Relaxed surfaces of PrAgAs2 (Pnma)

Miller indices refer to the conventional cell with roughly a = 21.1 Å, b = 4.0 Å, c = 4.1 Å. A slab's termination, or an adsorbate's site, needn't be the most stable one. Unless it was free, the lattice is the bulk crystal's, which may come from another functional.

A (411) slab (16 Ag, 32 As and 16 Pr atoms), relaxed in RPBE with the first 32 atoms held:
64
Lattice="5.8489 0 0 -0.1163 24.6013 0 0 0 24.1527" pbc="T T F"
As 2.899 4.388 10.353
As 2.979 16.624 10.472
As 4.263 8.167 10.639
Pr -0.109 23.356 10.635
Ag 1.45 2.012 10.728
Ag 4.374 2.013 10.729
Pr 0.08 10.993 10.75
As 1.281 20.536 10.676
Pr -0.022 5.266 10.83
As 1.644 8.092 10.941
Ag 1.533 14.246 10.851
Ag 4.458 14.247 10.852
Pr 0.051 17.504 10.945
As 4.51 20.324 10.904
As 2.812 24.236 11.108
As 3.008 11.871 11.227
As 0.004 2.998 12.925
As 0.083 15.234 13.045
As 1.368 6.776 13.211
As 4.234 19.146 13.249
Pr 2.844 21.965 13.208
Ag 1.479 0.622 13.301
Ag 4.403 0.621 13.301
Pr 3.034 9.603 13.322
Pr 2.932 3.875 13.403
Ag 1.562 12.856 13.425
Ag 4.487 12.855 13.424
As 4.597 6.702 13.514
Pr 3.005 16.114 13.517
As 1.615 18.933 13.477
As -0.083 22.846 13.68
As 0.112 10.48 13.8
As -0.006 5.694 7.691
As 0.055 17.926 7.806
Ag 1.415 3.425 8.17
Ag 4.42 3.427 8.181
Pr 2.947 0.046 8.255
As 0.001 1.049 8.341
Pr 2.927 6.558 8.292
Ag 1.483 15.669 8.294
Ag 4.478 15.667 8.31
As 4 21.827 8.28
As 4.622 9.363 8.446
Pr 3.002 12.251 8.406
As 0.072 13.275 8.44
Pr 2.975 18.865 8.405
As 1.544 21.674 8.388
As 1.34 9.302 8.587
As 1.671 5.567 15.566
As 2.94 1.593 15.712
Pr 0.009 2.617 15.747
As 4.239 5.505 15.707
Pr -0.079 20.605 15.748
As 3.011 13.819 15.812
As 1.352 17.795 15.765
Ag 4.267 23.802 15.843
Pr 0.085 8.31 15.861
Pr 0.065 14.822 15.897
As 4.745 17.642 15.873
Ag 1.413 23.8 15.859
Ag 1.596 11.443 15.982
Ag 4.441 11.441 15.972
As 2.84 21.544 16.346
As 3.017 9.174 16.461

A (411) slab (16 Ag, 32 As and 16 Pr atoms), relaxed in RPBE with the first 32 atoms held:
64
Lattice="5.8489 0 0 -0.1163 24.6013 0 0 0 24.1527" pbc="T T F"
As -0.006 5.694 6.441
As 0.055 17.926 6.556
Ag 1.415 3.425 6.92
Ag 4.42 3.427 6.931
Pr 2.947 0.046 7.005
Pr 2.927 6.558 7.042
Ag 1.483 15.669 7.044
As 4 21.827 7.03
As 0.001 1.049 7.091
Ag 4.478 15.667 7.06
As 1.544 21.674 7.138
As 4.622 9.363 7.196
Pr 3.002 12.251 7.156
As 0.072 13.275 7.19
Pr 2.975 18.865 7.155
As 1.34 9.302 7.337
As 2.899 4.388 9.103
As 2.979 16.624 9.222
As 4.263 8.167 9.389
As 1.281 20.536 9.426
Pr -0.109 23.356 9.385
Ag 1.45 2.012 9.478
Ag 4.374 2.013 9.479
Pr 0.08 10.993 9.5
Pr -0.022 5.266 9.58
Ag 1.533 14.246 9.601
Ag 4.458 14.247 9.602
As 1.644 8.092 9.691
Pr 0.051 17.504 9.695
As 4.51 20.324 9.654
As 2.812 24.236 9.858
As 3.008 11.871 9.977
As 0.006 2.94 11.644
As 0.064 15.17 11.751
Pr 2.862 21.836 12.004
Ag 1.502 0.586 12.093
Ag 4.388 0.586 12.092
Pr 2.932 3.778 12.15
Pr 2.995 9.521 12.171
Ag 1.552 12.835 12.232
Ag 4.433 12.835 12.236
As 1.661 18.876 12.22
As 4.257 18.913 12.23
As 4.6 6.614 12.326
Pr 2.988 16.044 12.272
As 1.316 6.577 12.382
As -0.069 22.778 12.459
As 0.067 10.438 12.607
As 2.951 1.518 14.474
Pr 0.027 2.51 14.492
As 4.233 5.382 14.488
As 1.316 17.742 14.513
As 1.677 5.353 14.561
As 2.987 13.788 14.59
Pr 0.057 14.776 14.615
As 4.677 17.651 14.575
Pr -0.048 20.576 14.56
Ag 1.43 23.732 14.625
Ag 4.286 23.734 14.615
Pr 0.052 8.256 14.708
Ag 1.568 11.391 14.776
Ag 4.409 11.391 14.777
As 2.866 21.484 15.142
As 2.983 9.125 15.287

A (411) slab with O added as an adsorbate (32 Ag, 64 As, 1 O and 32 Pr atoms), relaxed in RPBE with the first 64 atoms held:
129
Lattice="11.6979 0 0 -0.1163 24.6013 0 0 0 24.1527" pbc="T T F"
As -0.006 5.694 6.441
As 5.843 5.694 6.441
As 0.055 17.926 6.556
As 5.904 17.926 6.556
Ag 1.415 3.425 6.92
Ag 4.42 3.427 6.931
Ag 7.264 3.425 6.92
Ag 10.269 3.427 6.931
Pr 2.947 0.046 7.005
Pr 8.796 0.046 7.005
Pr 2.927 6.558 7.042
Pr 8.775 6.558 7.042
Ag 1.483 15.669 7.044
Ag 7.332 15.669 7.044
As 4 21.827 7.03
As 9.849 21.827 7.03
As 0.001 1.049 7.091
As 5.85 1.049 7.091
Ag 4.478 15.667 7.06
Ag 10.327 15.667 7.06
As 1.544 21.674 7.138
As 7.393 21.674 7.138
As 4.622 9.363 7.196
As 10.471 9.363 7.196
Pr 3.002 12.251 7.156
Pr 8.851 12.251 7.156
As 0.072 13.275 7.19
As 5.921 13.275 7.19
Pr 2.975 18.865 7.155
Pr 8.824 18.865 7.155
As 1.34 9.302 7.337
As 7.189 9.302 7.337
As 2.899 4.388 9.103
As 8.748 4.388 9.103
As 2.979 16.624 9.222
As 8.828 16.624 9.222
As 4.263 8.167 9.389
As 10.112 8.167 9.389
As 1.281 20.536 9.426
As 7.13 20.536 9.426
Pr -0.109 23.356 9.385
Pr 5.74 23.356 9.385
Ag 1.45 2.012 9.478
Ag 4.374 2.013 9.479
Ag 7.299 2.012 9.478
Ag 10.223 2.013 9.479
Pr 0.08 10.993 9.5
Pr 5.929 10.993 9.5
Pr -0.022 5.266 9.58
Pr 5.827 5.266 9.58
Ag 1.533 14.246 9.601
Ag 4.458 14.247 9.602
Ag 7.382 14.246 9.601
Ag 10.306 14.247 9.602
As 1.644 8.092 9.691
As 7.493 8.092 9.691
Pr 0.051 17.504 9.695
Pr 5.9 17.504 9.695
As 4.51 20.324 9.654
As 10.359 20.324 9.654
As 2.812 24.236 9.858
As 8.661 24.236 9.858
As 3.008 11.871 9.977
As 8.857 11.871 9.977
As 0.017 2.888 11.628
As 5.875 2.957 11.665
As 0.061 15.174 11.752
As 5.912 15.174 11.752
Pr 2.861 21.825 11.999
Pr 8.703 21.827 11.997
Ag 1.514 0.55 12.092
Ag 4.398 0.583 12.087
Ag 7.34 0.576 12.086
Ag 10.224 0.564 12.089
Pr 2.921 3.773 12.16
As 10.35 6.71 12.231
Pr 2.993 9.549 12.156
Pr 8.844 9.542 12.171
Ag 1.549 12.849 12.224
Ag 4.428 12.846 12.23
Ag 7.397 12.848 12.223
Ag 10.273 12.846 12.241
As 1.651 18.871 12.219
As 4.257 18.906 12.22
As 7.503 18.87 12.217
As 10.109 18.911 12.221
Pr 8.83 3.787 12.297
As 4.498 6.641 12.3
Pr 2.987 16.046 12.269
Pr 8.837 16.047 12.271
As 1.227 6.602 12.38
As 7.06 6.596 12.359
As 5.759 22.74 12.437
As -0.076 22.768 12.461
As 0.071 10.467 12.604
As 5.91 10.455 12.604
As 8.707 1.369 14.485
As 2.977 1.479 14.472
Pr 0 2.406 14.5
Pr 5.849 2.478 14.504
O 10.277 4.182 14.461
As 1.636 5.339 14.539
As 4.158 5.437 14.487
As 1.314 17.734 14.512
As 7.162 17.735 14.512
Pr 5.778 20.558 14.547
As 7.319 5.441 14.573
As 9.795 5.922 14.616
As 2.985 13.815 14.588
As 8.833 13.784 14.595
Pr 0.053 14.78 14.617
Pr 5.907 14.776 14.616
As 4.67 17.637 14.575
As 10.519 17.642 14.579
Pr -0.052 20.555 14.56
Ag 1.431 23.682 14.627
Ag 4.281 23.706 14.611
Ag 7.246 23.654 14.609
Ag 10.126 23.673 14.61
Pr 0.148 8.341 14.708
Pr 5.87 8.284 14.701
Ag 1.574 11.44 14.782
Ag 4.415 11.432 14.778
Ag 7.418 11.397 14.759
Ag 10.257 11.397 14.787
As 2.868 21.448 15.153
As 8.706 21.433 15.154
As 8.85 9.115 15.295
As 2.992 9.179 15.308

A (411) slab with O added as an adsorbate (32 Ag, 64 As, 1 O and 32 Pr atoms), relaxed in RPBE with the first 64 atoms held:
129
Lattice="11.6979 0 0 -0.1163 24.6013 0 0 0 24.1527" pbc="T T F"
As -0.006 5.694 6.441
As 5.843 5.694 6.441
As 0.055 17.926 6.556
As 5.904 17.926 6.556
Ag 1.415 3.425 6.92
Ag 4.42 3.427 6.931
Ag 7.264 3.425 6.92
Ag 10.269 3.427 6.931
Pr 2.947 0.046 7.005
Pr 8.796 0.046 7.005
Pr 2.927 6.558 7.042
Pr 8.775 6.558 7.042
Ag 1.483 15.669 7.044
Ag 7.332 15.669 7.044
As 4 21.827 7.03
As 9.849 21.827 7.03
As 0.001 1.049 7.091
As 5.85 1.049 7.091
Ag 4.478 15.667 7.06
Ag 10.327 15.667 7.06
As 1.544 21.674 7.138
As 7.393 21.674 7.138
As 4.622 9.363 7.196
As 10.471 9.363 7.196
Pr 3.002 12.251 7.156
Pr 8.851 12.251 7.156
As 0.072 13.275 7.19
As 5.921 13.275 7.19
Pr 2.975 18.865 7.155
Pr 8.824 18.865 7.155
As 1.34 9.302 7.337
As 7.189 9.302 7.337
As 2.899 4.388 9.103
As 8.748 4.388 9.103
As 2.979 16.624 9.222
As 8.828 16.624 9.222
As 4.263 8.167 9.389
As 10.112 8.167 9.389
As 1.281 20.536 9.426
As 7.13 20.536 9.426
Pr -0.109 23.356 9.385
Pr 5.74 23.356 9.385
Ag 1.45 2.012 9.478
Ag 4.374 2.013 9.479
Ag 7.299 2.012 9.478
Ag 10.223 2.013 9.479
Pr 0.08 10.993 9.5
Pr 5.929 10.993 9.5
Pr -0.022 5.266 9.58
Pr 5.827 5.266 9.58
Ag 1.533 14.246 9.601
Ag 4.458 14.247 9.602
Ag 7.382 14.246 9.601
Ag 10.306 14.247 9.602
As 1.644 8.092 9.691
As 7.493 8.092 9.691
Pr 0.051 17.504 9.695
Pr 5.9 17.504 9.695
As 4.51 20.324 9.654
As 10.359 20.324 9.654
As 2.812 24.236 9.858
As 8.661 24.236 9.858
As 3.008 11.871 9.977
As 8.857 11.871 9.977
As 0.007 2.944 11.645
As 5.853 2.945 11.646
As 5.928 15.184 11.747
As 0.068 15.164 11.786
As 10.109 19.109 12.018
Pr 2.858 21.835 12.002
Pr 8.706 21.882 11.998
Ag 1.502 0.589 12.093
Ag 4.386 0.59 12.091
Ag 7.35 0.596 12.092
Ag 10.235 0.599 12.095
Pr 2.931 3.779 12.149
Pr 8.78 3.78 12.147
Pr 2.996 9.53 12.169
Pr 8.844 9.533 12.166
Ag 1.557 12.844 12.246
Ag 4.438 12.844 12.238
Ag 7.415 12.845 12.226
Ag 10.295 12.854 12.249
As 1.627 18.865 12.226
As 4.257 18.926 12.184
As 7.531 18.893 12.214
As 4.597 6.612 12.324
As 10.447 6.615 12.326
Pr 2.982 16.025 12.276
Pr 8.882 16.075 12.289
As 1.317 6.576 12.378
As 7.165 6.575 12.376
As -0.069 22.796 12.459
As 5.77 22.795 12.463
As 5.914 10.433 12.596
As 0.07 10.451 12.609
As 2.948 1.514 14.477
As 8.8 1.519 14.48
Pr 0.027 2.508 14.493
Pr 5.873 2.506 14.492
As 4.235 5.382 14.49
As 10.084 5.381 14.489
As 4.706 17.7 14.502
As 1.384 17.804 14.467
As 7.211 17.758 14.517
Pr 5.82 20.586 14.546
As 1.677 5.356 14.561
As 7.526 5.355 14.559
As 8.794 13.741 14.551
As 3.031 13.767 14.6
Pr 5.924 14.786 14.609
Pr -0.048 20.584 14.557
Ag 1.423 23.73 14.63
Ag 4.277 23.731 14.618
Ag 7.277 23.741 14.631
Ag 10.138 23.741 14.622
Pr 0.053 8.256 14.705
Pr 5.9 8.256 14.702
Ag 1.578 11.382 14.78
Ag 4.419 11.391 14.782
Ag 7.407 11.371 14.771
Ag 10.252 11.367 14.773
Pr 0.02 14.763 14.836
As 10.582 17.512 14.815
As 2.854 21.477 15.131
As 8.722 21.495 15.146
As 2.988 9.117 15.286
As 8.829 9.107 15.286
O 10.946 16.381 16.202

A (411) slab (32 Ag, 64 As and 32 Pr atoms), relaxed in RPBE with the first 64 atoms held:
128
Lattice="11.6979 0 0 -0.1163 24.6013 0 0 0 24.1527" pbc="T T F"
As -0.006 5.694 6.441
As 5.843 5.694 6.441
As 0.055 17.926 6.556
As 5.904 17.926 6.556
Ag 1.415 3.425 6.92
Ag 4.42 3.427 6.931
Ag 7.264 3.425 6.92
Ag 10.269 3.427 6.931
Pr 2.947 0.046 7.005
Pr 8.796 0.046 7.005
Pr 2.927 6.558 7.042
Pr 8.775 6.558 7.042
Ag 1.483 15.669 7.044
Ag 7.332 15.669 7.044
As 4 21.827 7.03
As 9.849 21.827 7.03
As 0.001 1.049 7.091
As 5.85 1.049 7.091
Ag 4.478 15.667 7.06
Ag 10.327 15.667 7.06
As 1.544 21.674 7.138
As 7.393 21.674 7.138
As 4.622 9.363 7.196
As 10.471 9.363 7.196
Pr 3.002 12.251 7.156
Pr 8.851 12.251 7.156
As 0.072 13.275 7.19
As 5.921 13.275 7.19
Pr 2.975 18.865 7.155
Pr 8.824 18.865 7.155
As 1.34 9.302 7.337
As 7.189 9.302 7.337
As 2.899 4.388 9.103
As 8.748 4.388 9.103
As 2.979 16.624 9.222
As 8.828 16.624 9.222
As 4.263 8.167 9.389
As 10.112 8.167 9.389
As 1.281 20.536 9.426
As 7.13 20.536 9.426
Pr -0.109 23.356 9.385
Pr 5.74 23.356 9.385
Ag 1.45 2.012 9.478
Ag 4.374 2.013 9.479
Ag 7.299 2.012 9.478
Ag 10.223 2.013 9.479
Pr 0.08 10.993 9.5
Pr 5.929 10.993 9.5
Pr -0.022 5.266 9.58
Pr 5.827 5.266 9.58
Ag 1.533 14.246 9.601
Ag 4.458 14.247 9.602
Ag 7.382 14.246 9.601
Ag 10.306 14.247 9.602
As 1.644 8.092 9.691
As 7.493 8.092 9.691
Pr 0.051 17.504 9.695
Pr 5.9 17.504 9.695
As 4.51 20.324 9.654
As 10.359 20.324 9.654
As 2.812 24.236 9.858
As 8.661 24.236 9.858
As 3.008 11.871 9.977
As 8.857 11.871 9.977
As 0.005 2.943 11.646
As 5.854 2.941 11.645
As 0.063 15.171 11.752
As 5.912 15.171 11.752
Pr 2.863 21.836 12.004
Pr 8.712 21.836 12.003
Ag 1.502 0.585 12.091
Ag 4.388 0.585 12.092
Ag 7.35 0.585 12.091
Ag 10.237 0.585 12.091
Pr 2.93 3.778 12.154
Pr 8.779 3.777 12.154
Pr 2.994 9.523 12.172
Pr 8.842 9.525 12.172
Ag 1.549 12.836 12.231
Ag 4.43 12.836 12.235
Ag 7.398 12.836 12.232
Ag 10.279 12.837 12.237
As 1.654 18.876 12.224
As 4.261 18.912 12.229
As 7.503 18.876 12.223
As 10.11 18.913 12.228
As 4.597 6.616 12.325
As 10.446 6.616 12.326
Pr 2.988 16.045 12.272
Pr 8.837 16.046 12.273
As 1.316 6.574 12.385
As 7.165 6.576 12.381
As -0.069 22.779 12.459
As 5.78 22.778 12.459
As 0.067 10.44 12.606
As 5.915 10.44 12.607
As 2.95 1.519 14.471
As 8.798 1.518 14.471
Pr 0.026 2.504 14.492
Pr 5.875 2.506 14.492
As 4.235 5.384 14.492
As 10.084 5.386 14.492
As 1.314 17.738 14.516
As 7.162 17.739 14.515
As 1.676 5.355 14.568
As 7.526 5.357 14.566
As 2.984 13.789 14.588
As 8.833 13.79 14.59
Pr 0.055 14.775 14.616
Pr 5.904 14.776 14.615
As 4.668 17.649 14.578
As 10.518 17.649 14.579
Pr -0.048 20.572 14.557
Pr 5.801 20.573 14.558
Ag 1.429 23.729 14.625
Ag 4.285 23.732 14.617
Ag 7.278 23.729 14.625
Ag 10.134 23.731 14.617
Pr 0.052 8.26 14.707
Pr 5.9 8.258 14.708
Ag 1.567 11.393 14.776
Ag 4.406 11.393 14.778
Ag 7.415 11.393 14.776
Ag 10.255 11.393 14.777
As 2.865 21.482 15.141
As 8.714 21.483 15.141
As 2.982 9.126 15.287
As 8.832 9.126 15.287
